Relaxed surfaces of GaAs (P63mc)

Miller indices refer to the conventional cell with roughly a = 4.0 Å, c = 19.6 Å. A slab's termination, or an adsorbate's site, needn't be the most stable one. Unless it was free, the lattice is the bulk crystal's, which may come from another functional.

A (11-20) slab (36 As and 36 Ga atoms), relaxed in r2SCAN+rVV10:
72
Lattice="6.907 0 0 0 19.5945 0 0 0 23.9094" pbc="T T F"
As 5.617 5.782 6.713
As 0.978 8.998 6.711
As 1.29 15.579 6.713
As 5.929 18.796 6.711
As 3.398 2.428 6.785
As 3.509 12.226 6.785
Ga 5.477 3.481 7.395
Ga 0.823 6.7 7.421
Ga 1.43 13.278 7.395
Ga 6.084 16.497 7.421
Ga 3.868 0.173 7.458
Ga 3.039 9.97 7.458
Ga 2.362 3.179 8.879
Ga 4.619 6.478 8.865
Ga 0.015 9.734 8.86
Ga 4.545 12.977 8.879
Ga 2.288 16.275 8.865
Ga 6.892 19.531 8.86
As 0.043 2.397 8.971
As 2.321 5.636 8.984
As 4.6 8.925 8.988
As 6.864 12.194 8.971
As 4.586 15.433 8.984
As 2.307 18.722 8.988
As 3.47 2.402 10.939
As 5.748 5.669 10.911
As 1.129 8.917 10.911
As 3.437 12.2 10.939
As 1.159 15.466 10.911
As 5.778 18.714 10.911
Ga 5.778 3.222 10.982
Ga 1.154 6.468 10.994
Ga 3.438 9.737 11.007
Ga 1.129 13.019 10.982
Ga 5.753 16.266 10.994
Ga 3.469 19.534 11.007
Ga 2.325 3.222 12.928
Ga 4.607 6.468 12.916
Ga 6.892 9.737 12.902
Ga 4.582 13.019 12.928
Ga 2.3 16.266 12.916
Ga 0.015 19.534 12.902
As 0.017 2.402 12.971
As 2.294 5.669 12.998
As 4.583 8.917 12.999
As 6.89 12.2 12.971
As 4.613 15.466 12.998
As 2.324 18.714 12.999
As 3.496 2.397 14.939
As 5.774 5.636 14.925
As 1.146 8.925 14.922
As 3.411 12.194 14.939
As 1.133 15.433 14.925
As 5.761 18.722 14.922
Ga 5.815 3.179 15.03
Ga 1.166 6.478 15.045
Ga 3.468 9.734 15.049
Ga 1.092 12.977 15.03
Ga 5.741 16.275 15.045
Ga 3.439 19.531 15.049
Ga 0.414 0.173 16.451
Ga 2.023 3.481 16.515
Ga 4.276 6.7 16.488
Ga 6.493 9.97 16.451
Ga 4.884 13.278 16.515
Ga 2.631 16.497 16.488
As 6.851 2.428 17.125
As 0.056 12.226 17.125
As 2.164 5.782 17.196
As 4.432 8.998 17.198
As 4.743 15.579 17.196
As 2.475 18.796 17.198

A (10-10) slab (36 As and 36 Ga atoms), relaxed in r2SCAN+rVV10:
72
Lattice="7.9755 0 0 0 19.5945 0 0 0 23.1494" pbc="T T F"
As 4.02 9.056 6.637
As 7.959 9.056 6.637
As 4.733 15.558 6.839
As 7.247 15.558 6.839
Ga 0.773 6.956 7.419
Ga 3.231 6.956 7.419
Ga 4.155 13.331 7.502
Ga 7.825 13.331 7.502
As 2.002 2.442 7.804
As 5.99 2.485 7.851
Ga 2.002 9.761 7.898
Ga 5.99 9.466 7.996
As 2.002 12.295 8.047
As 5.99 11.975 8.23
Ga 2.002 0.237 8.606
Ga 5.99 0.277 8.626
Ga 0.033 3.108 9.113
Ga 3.971 3.108 9.113
Ga 4.119 16.163 9.184
Ga 7.861 16.163 9.184
As 0.019 5.584 9.275
As 3.985 5.584 9.275
As -0.001 18.646 9.287
As 4.005 18.646 9.287
Ga 5.99 6.445 10.33
As 2.002 8.907 10.294
As 2.002 15.452 10.262
As 5.99 8.873 10.37
Ga 2.002 12.998 10.45
Ga 2.002 6.422 10.509
Ga 5.99 12.957 10.525
As 5.99 15.405 10.533
As 0.031 2.369 11.491
As 3.973 2.369 11.491
Ga 0.028 9.701 11.479
Ga 3.976 9.701 11.479
As 0.031 12.166 11.635
As 3.973 12.166 11.635
Ga 0.028 19.498 11.646
Ga 3.976 19.498 11.646
Ga 5.99 3.159 12.601
As 5.99 5.607 12.593
Ga 2.002 16.219 12.617
Ga 2.002 3.201 12.676
Ga 5.99 16.242 12.796
As 2.002 18.705 12.831
As 5.99 18.67 12.756
As 2.002 5.655 12.863
As -0.001 8.848 13.839
As 4.005 8.848 13.839
Ga 4.119 6.366 13.941
Ga 7.861 6.366 13.941
As 0.019 15.381 13.851
As 3.985 15.381 13.851
Ga 0.033 12.905 14.013
Ga 3.971 12.905 14.013
Ga 2.002 10.035 14.52
Ga 5.99 10.075 14.499
As 5.99 2.178 14.895
As 2.002 2.498 15.079
Ga 5.99 19.263 15.13
Ga 2.002 19.558 15.227
As 2.002 12.239 15.322
As 5.99 12.282 15.275
Ga 4.155 3.534 15.624
Ga 7.825 3.534 15.624
Ga 0.773 16.753 15.707
Ga 3.231 16.753 15.707
As 4.733 5.761 16.287
As 7.247 5.761 16.287
As 4.02 18.853 16.488
As 7.959 18.853 16.488

A (21-30) slab (48 As and 48 Ga atoms), relaxed in r2SCAN+rVV10:
96
Lattice="10.5507 0 0 0 19.5945 0 0 0 24.3824" pbc="T T F"
As 10.486 2.454 6.805
As 2.154 5.778 7.111
As 2.515 18.84 7.221
Ga 0.372 0.256 7.545
As 4.386 8.968 7.557
As 4.736 15.567 7.636
Ga 1.874 3.506 7.758
Ga 2.573 16.558 7.904
As 6.727 2.519 8.018
As 6.867 12.183 8.11
Ga 4.091 6.66 8.191
Ga 4.732 13.264 8.318
As 8.943 5.745 8.397
Ga 9.003 3.321 8.621
Ga 6.27 9.904 8.677
As 9.056 18.757 8.686
Ga 6.909 0.315 8.759
As 0.625 9.013 8.813
Ga 0.629 6.554 8.964
As 0.775 15.463 9.12
Ga 9.145 16.446 9.217
Ga 2.891 9.558 9.446
Ga 3.01 19.558 9.548
As 3.05 2.415 9.585
As 3.035 12.09 9.567
Ga 0.896 13.116 9.618
Ga 5.355 3.189 9.924
As 5.319 5.635 10.009
Ga 5.244 16.259 9.963
As 5.27 18.711 10.048
Ga 7.639 6.416 10.302
As 7.571 8.878 10.437
Ga 7.475 12.912 10.363
As 7.476 15.381 10.507
Ga 9.903 9.645 10.748
As 9.79 2.421 10.832
As 9.735 12.128 10.921
Ga 9.824 19.562 10.988
As 1.477 5.684 11.206
Ga 1.5 3.242 11.302
As 1.542 18.721 11.343
Ga 1.526 16.281 11.439
Ga 3.745 6.45 11.7
As 3.752 8.9 11.691
Ga 3.766 12.998 11.796
As 3.796 15.454 11.782
Ga 6.024 9.715 12.137
As 6.022 2.384 12.17
As 6.036 12.182 12.213
Ga 6.034 19.512 12.245
Ga 8.292 3.201 12.587
As 8.262 5.656 12.6
Ga 8.313 16.247 12.683
As 8.306 18.697 12.691
Ga 10.532 6.484 12.944
As 10.516 8.924 13.039
Ga 0.007 13.039 13.08
As 0.03 15.482 13.177
Ga 2.234 9.765 13.395
As 2.323 2.331 13.461
As 2.268 12.218 13.55
Ga 2.155 19.442 13.635
As 4.582 5.583 13.875
As 4.487 18.675 13.945
Ga 4.583 3.115 14.019
Ga 4.419 16.213 14.08
As 6.788 8.914 14.334
Ga 6.814 6.462 14.42
As 6.739 15.432 14.373
Ga 6.703 12.987 14.458
As 9.023 2.293 14.815
Ga 0.612 3.319 14.765
Ga 9.048 9.76 14.835
As 9.008 12.212 14.797
Ga 9.167 19.356 14.936
Ga 2.913 6.648 15.166
As 0.732 5.666 15.263
Ga 0.879 16.352 15.419
Ga 5.149 10.112 15.624
As 0.882 18.81 15.57
Ga 5.788 0.107 15.706
As 3.002 8.96 15.697
Ga 3.055 13.119 15.761
As 3.115 15.542 15.985
Ga 7.326 3.467 16.065
Ga 7.967 16.457 16.191
As 5.191 2.385 16.272
As 5.331 12.316 16.365
Ga 9.485 6.761 16.478
Ga 10.184 13.304 16.625
As 7.322 5.77 16.747
Ga 1.135 10.054 16.837
As 7.671 18.765 16.826
As 9.543 9.043 17.161
As 9.904 15.575 17.271
As 1.572 12.251 17.578

A (11-21) slab (36 As and 36 Ga atoms), relaxed in r2SCAN+rVV10 with the first 26 atoms held:
72
Lattice="6.907 0 0 3.4535 19.6957 0 0 0 25.7593" pbc="T T F"
As 4.605 15.025 10.855
Ga 9.209 15.836 10.937
As 9.209 18.266 11.185
Ga 6.907 19.084 11.268
As 3.454 1.832 11.516
Ga 5.756 2.646 11.599
As 5.756 5.076 11.847
Ga 1.151 5.887 11.929
As 8.058 8.317 12.176
Ga 3.454 9.135 12.26
As 3.454 11.579 12.508
Ga 8.058 12.393 12.591
As 8.058 14.823 12.838
Ga 5.756 15.634 12.921
As 5.756 18.064 13.168
Ga 3.454 18.882 13.251
As 6.907 1.63 13.5
Ga 2.302 2.445 13.583
As 2.302 4.874 13.83
Ga 4.605 5.685 13.913
As 4.605 8.116 14.16
Ga 6.907 8.933 14.243
As 6.907 11.377 14.492
Ga 4.605 12.191 14.575
As 4.605 14.621 14.822
Ga 9.209 15.432 14.905
As 9.499 18.734 7.01
As 3.437 2.24 7.372
As 5.623 5.639 7.649
Ga 3.088 16.449 7.763
Ga 7.402 19.618 7.784
As 7.898 8.838 7.981
Ga 5.493 3.277 8.066
As 3.572 12.021 8.334
Ga 7.749 6.47 8.423
As 7.987 15.282 8.735
Ga 3.077 9.7 8.78
Ga 5.488 16.079 8.828
Ga 8.371 12.911 9.01
As 5.779 18.488 9.193
Ga 3.458 19.329 9.238
As 6.961 2.06 9.538
Ga 2.385 2.81 9.531
As 2.341 5.251 9.859
Ga 4.647 6.083 9.881
As 4.632 8.516 10.196
Ga 6.954 9.336 10.213
As 6.865 11.785 10.511
Ga 4.529 12.587 10.542
As 9.202 17.869 15.168
Ga 6.846 18.604 15.323
As 3.476 1.389 15.48
Ga 5.786 2.196 15.624
As 5.774 4.647 15.801
Ga 1.165 5.486 15.966
As 8.021 7.935 16.18
Ga 3.455 8.678 16.279
As 3.318 11.105 16.375
Ga 7.995 12.095 16.579
Ga 3.843 18.793 16.807
As 8.341 14.476 17.018
Ga 5.244 15.463 17.018
Ga 2.022 2.361 17.145
As 5.909 17.748 17.44
Ga 4.29 5.573 17.459
As 6.827 1.288 17.647
Ga 6.418 8.951 17.741
As 2.168 4.585 18.041
Ga 4.654 12.241 17.998
As 4.407 7.796 18.374
As 3.541 14.382 18.505
As 6.791 11.203 18.551
